Relaxed structures: In0.3125Ga0.6875As/AlAs on In0.3125Ga0.6875As(001)

Each layer is strained to the substrate's lattice, and an alloy is one quasirandom cell.

A superlattice of the two layers (Al24As48Ga15In9), relaxed in r2SCAN:
96
Lattice="8.184 0 0 0 8.184 0 0 0 34.0054" pbc="T T T"
In 0.029 4.107 0.776
Ga 4.063 4.113 0.783
In 0.035 8.167 0.768
In 4.061 8.171 0.772
As 6.046 4.18 2.215
As 2.135 4.089 2.332
As 6.142 8.095 2.299
As 2.047 0.005 2.417
In 6.126 2.066 3.735
Ga 2.062 6.122 3.749
Ga 6.124 6.119 3.7
Ga 2.064 2.062 3.77
As 4.117 6.135 5.122
As 8.161 6.12 5.102
As 4.011 2.046 5.243
As 0.085 2.055 5.219
Ga 4.096 4.126 6.546
Ga 8.18 4.123 6.545
Ga 4.096 8.146 6.548
Ga 8.18 8.146 6.547
As 6.136 4.092 7.941
As 2.047 4.192 7.881
As 2.059 8.081 7.904
As 6.122 0.001 7.964
Ga 2.062 6.121 9.345
Ga 6.122 6.123 9.348
In 2.066 2.059 9.367
Ga 6.117 2.064 9.363
As 0.012 6.137 10.673
As 8.084 2.042 10.794
As 4.079 6.053 10.76
As 4.189 2.144 10.883
In 0.005 4.132 12.321
Ga 4.096 4.14 12.315
In 0.005 8.14 12.324
In 4.093 8.15 12.317
As 2.143 4.098 13.835
As 6.045 4.215 13.79
As 2.053 0.005 13.931
As 6.138 8.069 13.89
Ga 2.072 2.071 15.274
In 6.122 2.075 15.271
Ga 2.068 6.122 15.271
Ga 6.117 6.116 15.315
As 0.1 2.068 16.734
As 0.012 6.114 16.665
As 4.08 6.133 16.709
As 3.999 2.052 16.777
Al 0.025 4.106 18.093
Al 4.069 4.107 18.108
Al 0.024 8.17 18.053
Al 4.07 8.17 18.096
As 6.142 4.093 19.449
As 6.149 8.183 19.431
As 2.043 4.11 19.5
As 2.036 8.166 19.481
Al 2.043 2.042 20.844
Al 6.142 2.043 20.826
Al 6.142 6.141 20.829
Al 2.043 6.142 20.877
As 4.097 2.043 22.213
As 8.179 2.044 22.218
As 4.104 6.14 22.226
As 8.173 6.139 22.231
Al 4.096 0.002 23.6
Al 8.179 0.002 23.6
Al 4.096 4.089 23.6
Al 8.18 4.089 23.601
As 2.045 -0.001 24.972
As 6.139 0.001 24.979
As 2.044 4.091 24.978
As 6.14 4.09 24.984
Al 2.042 2.042 26.356
Al 6.141 2.042 26.357
Al 2.042 6.141 26.357
Al 6.141 6.141 26.358
As 4.093 2.042 27.723
As 8.181 2.035 27.741
As 4.092 6.141 27.728
As 8.183 6.148 27.747
Al 4.094 0.003 29.106
Al 8.179 0.003 29.149
Al 4.095 4.088 29.093
Al 8.179 4.088 29.105
As 2.069 0.009 30.504
As 6.112 0.002 30.523
As 2.05 4.083 30.46
As 6.131 4.089 30.48
Al 2.064 6.117 31.839
Al 2.066 2.067 31.876
Al 6.114 2.066 31.891
Al 6.114 6.118 31.881
As 0.005 2.048 33.195
As 0.018 6.134 33.161
As 4.083 2.146 33.298
As 4.065 6.043 33.262
